Relaxed structures: I-42d CuAlS2(110) on F-43m BeSe(110)

1 cell of CuAlS2(110) on 2 of BeSe(110), with [1-11] along [1-1-2]; the film is strained by −1.3% and −2.3% in the plane and +1.5% along its normal. The learned potential PET-MAD placed the film on the substrate, for up to three pairs of terminations. DFT then relaxed up to 6 Å on each side of the interface, with the rest of the substrate held and the rest of the film rigid, and the same atoms of each slab alone.

The interface (10 Al, 20 Be, 10 Cu, 20 S and 20 Se atoms), relaxed in r2SCAN+rVV10:
80
Lattice="3.6455 5.1555 0 -3.6455 5.1555 0 0 0 50.4" pbc="T T F"
Se 0.002 1.208 7.348
Se 0.002 6.363 7.348
Be -1.821 7.365 7.896
Be 1.825 7.365 7.896
Be 0.003 0.011 9.226
Be 0.003 5.167 9.226
Se -1.821 3.871 9.288
Se 1.824 3.871 9.288
Se 0.001 1.28 11.095
Se 0.001 6.436 11.095
Be -1.821 7.729 11.117
Be 1.824 7.729 11.117
Be 0 0 12.917
Se -1.823 3.867 12.917
Se 1.823 3.867 12.917
Be 0 5.155 12.917
Se 0 1.289 14.739
Be -1.823 2.578 14.739
Be 1.823 2.578 14.739
Se 0 6.444 14.739
Be 0 0 16.562
Se -1.823 3.867 16.562
Se 1.823 3.867 16.562
Be 0 5.155 16.562
Se 0 1.289 18.385
Be -1.823 2.578 18.385
Be 1.823 2.578 18.385
Se 0 6.444 18.385
Se -1.822 3.87 20.186
Se 1.822 3.871 20.196
Be -3.641 5.155 20.207
Be -0.005 5.157 20.201
Se -0.006 1.291 22.036
Be -1.826 2.595 22.009
Se 0.007 6.449 22.014
Be -1.818 7.709 21.983
Se -1.817 3.857 23.795
Se 1.814 3.884 23.794
Be -3.59 5.123 23.842
Be -0.064 5.167 23.849
S 0.007 6.237 25.611
S 0.012 1.11 25.653
Al -1.754 7.561 25.691
Cu 1.803 7.598 25.712
S 1.821 3.673 27.544
Cu -0.005 5.043 27.529
Al -0.001 10.126 27.55
S -1.825 3.681 27.608
S -0.012 1.093 29.403
S 0.014 6.245 29.474
Cu -1.817 7.589 29.463
Al 1.819 7.566 29.458
S -1.805 3.668 31.321
Al -0.001 4.994 31.346
Cu 0.007 10.173 31.34
S 1.812 3.683 31.372
S -0.012 6.259 33.211
Al -1.822 7.573 33.236
Cu 1.829 7.592 33.246
S 0.018 1.092 33.263
S 1.84 3.669 35.109
Cu 0.007 5.017 35.128
Al -0.001 10.15 35.133
S -1.833 3.683 35.16
S -0.012 1.104 36.998
Cu -1.817 7.592 37.034
Al 1.823 7.573 37.024
S 0.018 6.247 37.05
S -1.795 3.68 38.911
S 1.817 3.658 38.933
Al 0.025 4.997 38.916
Cu -0.002 10.174 38.931
S 0.034 6.323 40.73
S -0.065 1.136 40.825
Al -1.856 7.543 40.822
Cu -1.866 2.695 41.025
Cu -0.064 4.616 42.119
Al 0.155 9.672 42.156
S 1.869 3.595 42.694
S -1.773 3.648 43.084

The strained slab of I-42d CuAlS2(110) alone (10 Al, 10 Cu and 20 S atoms), relaxed in r2SCAN+rVV10:
40
Lattice="3.6455 5.1555 0 -3.6455 5.1555 0 0 0 32" pbc="T T F"
S 0.045 6.214 7.077
S 0.036 1.021 7.483
Al -1.671 7.098 8.014
Cu 1.74 7.206 8.04
Cu -0.031 5.261 9.142
S 1.755 3.714 9.353
Al -0.037 10.124 9.355
S -1.794 3.744 9.453
S -0.012 1.075 11.244
S 0.025 6.252 11.271
Cu -1.829 7.592 11.255
Al 1.843 7.573 11.271
S -1.805 3.665 13.136
S 1.812 3.679 13.187
Al -0.001 4.991 13.16
Cu 0.007 10.169 13.155
S -0.012 6.256 15.025
S 0.018 1.088 15.077
Al -1.822 7.57 15.051
Cu 1.828 7.589 15.061
S 1.84 3.665 16.924
Cu 0.007 5.014 16.942
Al -0.001 10.146 16.948
S -1.833 3.679 16.975
S -0.012 1.1 18.813
Cu -1.817 7.589 18.849
Al 1.823 7.57 18.839
S 0.018 6.244 18.865
S -1.796 3.676 20.726
S 1.817 3.655 20.748
Al 0.025 4.994 20.731
Cu -0.002 10.171 20.745
S 0.034 6.32 22.545
S -0.065 1.133 22.64
Al -1.856 7.54 22.637
Cu -1.866 2.692 22.84
Cu -0.064 4.613 23.934
Al 0.155 9.668 23.97
S 1.868 3.592 24.509
S -1.773 3.644 24.899
